Relaxed structures: Fm-3m LiBr(110) on Pmc21 AlGaN2(100) [wurtzite (11-20)]

4 cells of LiBr(110) on 3 of AlGaN2(100), with [001] along [010]; the film is strained by −0.1% and −0.8% in the plane and +0.4% along its normal. The learned potential PET-MAD placed the film on the substrate, for up to three pairs of terminations. DFT then relaxed up to 6 Å on each side of the interface, with the rest of the substrate held and the rest of the film rigid, and the same atoms of each slab alone.

The strained slab of Fm-3m LiBr(110) alone (40 Br and 40 Li atoms), relaxed in r2SCAN+rVV10:
80
Lattice="0 5.4351 0 -15.2632 0 0 0 0 33.6" pbc="T T F"
Br -13.989 3.822 7.177
Li -13.985 1.131 7.535
Br -4.645 1.111 9.033
Br -12.015 1.101 9.082
Br -0.698 1.109 9.056
Li -0.428 3.83 9.133
Li -12.261 3.824 9.197
Li -4.591 3.785 9.399
Li -2.688 1.109 10.811
Br -2.571 3.827 10.926
Li -14.082 1.115 10.969
Br -10.248 3.824 10.95
Br -6.451 3.828 11.022
Li -10.395 1.113 11.13
Li -6.218 1.106 11.077
Br -14.042 3.827 11.067
Br -8.329 1.108 12.84
Li -8.359 3.829 12.826
Br -4.473 1.109 12.933
Br -0.703 1.109 12.898
Li -12.058 3.831 12.889
Li -4.553 3.832 12.891
Br -12.166 1.109 12.95
Li -0.706 3.833 12.965
Li -14.049 1.109 14.819
Li -10.233 1.109 14.819
Li -6.417 1.109 14.819
Li -2.601 1.109 14.819
Br -14.049 3.827 14.819
Br -10.233 3.827 14.819
Br -6.417 3.827 14.819
Br -2.601 3.827 14.819
Br -12.141 1.109 16.75
Br -8.325 1.109 16.75
Br -4.509 1.109 16.75
Br -0.694 1.109 16.75
Li -12.141 3.827 16.75
Li -8.325 3.827 16.75
Li -4.509 3.827 16.75
Li -0.694 3.827 16.75
Li -14.049 1.109 18.682
Li -10.233 1.109 18.682
Li -6.417 1.109 18.682
Li -2.601 1.109 18.682
Br -14.049 3.827 18.682
Br -10.233 3.827 18.682
Br -6.417 3.827 18.682
Br -2.601 3.827 18.682
Br -12.141 1.109 20.613
Br -8.325 1.109 20.613
Br -4.509 1.109 20.613
Br -0.694 1.109 20.613
Li -12.141 3.827 20.613
Li -8.325 3.827 20.613
Li -4.509 3.827 20.613
Li -0.694 3.827 20.613
Li -14.048 1.112 22.443
Li -10.232 1.112 22.443
Li -6.416 1.112 22.443
Li -2.6 1.112 22.443
Br -14.05 3.822 22.53
Br -10.234 3.822 22.53
Br -6.418 3.822 22.53
Br -2.602 3.822 22.53
Br -12.138 1.112 24.414
Br -8.322 1.112 24.414
Br -4.506 1.112 24.414
Br -0.69 1.112 24.414
Li -12.13 3.833 24.637
Li -8.314 3.833 24.637
Li -4.498 3.833 24.637
Li -0.683 3.833 24.637
Li -14.046 1.11 26.052
Li -10.23 1.11 26.052
Li -6.414 1.11 26.052
Li -2.599 1.11 26.052
Br -14.041 3.822 26.423
Br -10.225 3.822 26.423
Br -6.409 3.822 26.423
Br -2.593 3.822 26.423

The interface (36 Al, 40 Br, 36 Ga, 40 Li and 72 N atoms), relaxed in r2SCAN+rVV10:
224
Lattice="0 5.4351 0 -15.2632 0 0 0 0 50.4" pbc="T T F"
N -12.029 1.844 6.648
N -6.941 1.844 6.648
N -1.853 1.844 6.648
N -14.574 3.591 6.649
N -9.486 3.591 6.649
N -4.398 3.591 6.649
Al -10.269 1.993 6.86
Al -5.181 1.993 6.86
Al -0.094 1.993 6.86
Al -12.814 3.441 6.863
Al -7.726 3.441 6.863
Al -2.639 3.441 6.863
N -14.666 0.937 8.216
Ga -12.71 0.9 8.165
N -9.578 0.937 8.216
Ga -7.622 0.9 8.165
N -4.49 0.937 8.216
Ga -2.534 0.9 8.165
Ga -15.253 4.534 8.166
N -12.123 4.497 8.218
Ga -10.166 4.534 8.166
N -7.035 4.497 8.218
Ga -5.078 4.534 8.166
N -1.947 4.497 8.218
Al -15.261 1.819 9.807
N -12.069 1.841 9.783
Al -10.173 1.819 9.807
N -6.981 1.841 9.783
Al -5.085 1.819 9.807
N -1.893 1.841 9.783
N -14.613 3.593 9.782
Al -12.718 3.615 9.808
N -9.526 3.593 9.782
Al -7.63 3.615 9.808
N -4.438 3.593 9.782
Al -2.542 3.615 9.808
N -14.675 0.94 11.36
Ga -12.716 0.913 11.357
N -9.587 0.94 11.36
Ga -7.629 0.913 11.357
N -4.5 0.94 11.36
Ga -2.541 0.913 11.357
Ga -15.26 4.521 11.356
N -12.131 4.494 11.36
Ga -10.172 4.521 11.356
N -7.043 4.494 11.36
Ga -5.084 4.521 11.356
N -1.956 4.494 11.36
Al -10.176 1.816 12.925
Al -5.088 1.816 12.925
Al 0 1.816 12.925
N -12.064 1.854 12.925
N -6.976 1.854 12.925
N -1.889 1.854 12.925
N -14.608 3.581 12.925
Al -12.72 3.619 12.925
N -9.52 3.581 12.925
Al -7.632 3.619 12.925
N -4.433 3.581 12.925
Al -2.544 3.619 12.925
N -14.683 0.944 14.496
Ga -12.722 0.915 14.496
N -9.595 0.944 14.496
Ga -7.634 0.915 14.496
N -4.507 0.944 14.496
Ga -2.546 0.915 14.496
N -12.139 4.491 14.496
Ga -10.178 4.52 14.496
N -7.051 4.491 14.496
Ga -5.09 4.52 14.496
N -1.963 4.491 14.496
Ga -0.002 4.52 14.496
Al -10.176 1.816 16.067
Al -5.088 1.816 16.067
Al 0 1.816 16.067
N -12.064 1.854 16.067
N -6.976 1.854 16.067
N -1.889 1.854 16.067
N -14.608 3.581 16.067
Al -12.72 3.619 16.067
N -9.52 3.581 16.067
Al -7.632 3.619 16.067
N -4.433 3.581 16.067
Al -2.544 3.619 16.067
N -14.683 0.944 17.637
Ga -12.722 0.915 17.637
N -9.595 0.944 17.637
Ga -7.634 0.915 17.637
N -4.507 0.944 17.637
Ga -2.546 0.915 17.637
N -12.139 4.491 17.637
Ga -10.178 4.52 17.637
N -7.051 4.491 17.637
Ga -5.09 4.52 17.637
N -1.963 4.491 17.637
Ga -0.002 4.52 17.637
N -12.069 1.848 19.216
Al -10.179 1.817 19.203
Al -5.088 1.819 19.204
N -1.891 1.849 19.211
Al -0.001 1.816 19.203
N -6.979 1.851 19.209
N -14.606 3.582 19.201
Al -12.716 3.618 19.217
N -9.522 3.583 19.202
Al -7.63 3.619 19.21
N -4.434 3.586 19.204
Al -2.544 3.617 19.211
Ga -10.18 4.53 20.749
Ga 0 4.525 20.747
N -14.684 0.945 20.762
Ga -12.728 0.911 20.786
N -9.597 0.949 20.762
Ga -7.638 0.913 20.771
N -4.505 0.949 20.765
Ga -2.548 0.906 20.774
N -12.138 4.485 20.799
N -7.053 4.489 20.781
Ga -5.092 4.529 20.759
N -1.959 4.481 20.785
N -14.59 3.568 22.335
N -9.522 3.571 22.338
N -4.422 3.586 22.336
Al -15.248 1.817 22.368
N -12.063 1.846 22.376
Al -10.183 1.82 22.361
Al -5.08 1.83 22.354
N -1.874 1.843 22.363
N -6.97 1.859 22.362
Al -12.71 3.603 22.403
Al -7.635 3.614 22.379
Al -2.536 3.598 22.382
Ga -10.295 4.676 23.68
Ga -0.083 4.688 23.663
Ga -7.749 0.802 23.768
Ga -2.597 0.803 23.807
N -9.588 0.92 23.846
N -4.464 0.936 23.845
Ga -5.178 4.628 23.752
Ga -12.783 0.824 23.851
N -14.628 0.921 23.851
N -7.053 4.5 23.898
N -1.904 4.475 23.906
N -12.12 4.472 23.962
Li -4.783 1.441 25.665
Li -7.186 4.128 25.877
Li -2.065 4.094 25.873
Br -4.551 3.894 26.012
Li -12.286 4.176 25.978
Br -1.796 1.54 26.18
Br -12.182 1.622 26.227
Br -7.337 1.561 26.26
Br -14.151 4.291 27.99
Br -10.275 4.282 28.019
Li -10.339 1.54 28.215
Li -14.037 1.552 28.162
Li -2.55 1.581 28.645
Br -6.614 4.303 28.621
Br -2.54 4.292 28.609
Li -6.592 1.618 28.725
Li -12.218 4.283 29.884
Br -12.209 1.567 30.117
Br -0.622 1.572 30.249
Li -8.538 4.293 30.222
Li -4.571 4.291 30.242
Li -0.634 4.291 30.231
Br -8.531 1.574 30.273
Br -4.565 1.573 30.259
Li -14.115 1.571 32.207
Li -10.299 1.571 32.207
Li -6.483 1.571 32.207
Li -2.667 1.571 32.207
Br -14.115 4.289 32.207
Br -10.299 4.289 32.207
Br -6.483 4.289 32.207
Br -2.667 4.289 32.207
Br -12.207 1.571 34.138
Br -8.391 1.571 34.138
Br -4.575 1.571 34.138
Br -0.759 1.571 34.138
Li -12.207 4.289 34.138
Li -8.391 4.289 34.138
Li -4.575 4.289 34.138
Li -0.759 4.289 34.138
Li -14.115 1.571 36.07
Li -10.299 1.571 36.07
Li -6.483 1.571 36.07
Li -2.667 1.571 36.07
Br -14.115 4.289 36.07
Br -10.299 4.289 36.07
Br -6.483 4.289 36.07
Br -2.667 4.289 36.07
Br -12.207 1.571 38.002
Br -8.391 1.571 38.002
Br -4.575 1.571 38.002
Br -0.759 1.571 38.002
Li -12.207 4.289 38.002
Li -8.391 4.289 38.002
Li -4.575 4.289 38.002
Li -0.759 4.289 38.002
Li -14.114 1.573 39.831
Li -10.298 1.573 39.831
Li -6.482 1.573 39.831
Li -2.666 1.573 39.831
Br -14.115 4.284 39.918
Br -10.3 4.284 39.918
Br -6.484 4.284 39.918
Br -2.668 4.284 39.918
Br -12.204 1.574 41.802
Br -8.388 1.574 41.802
Br -4.572 1.574 41.802
Br -0.756 1.574 41.802
Li -12.196 4.295 42.026
Li -8.38 4.295 42.026
Li -4.564 4.295 42.026
Li -0.749 4.295 42.026
Li -14.112 1.572 43.44
Li -10.296 1.572 43.44
Li -6.48 1.572 43.44
Li -2.664 1.572 43.44
Br -14.107 4.284 43.811
Br -10.291 4.284 43.811
Br -6.475 4.284 43.811
Br -2.659 4.284 43.811
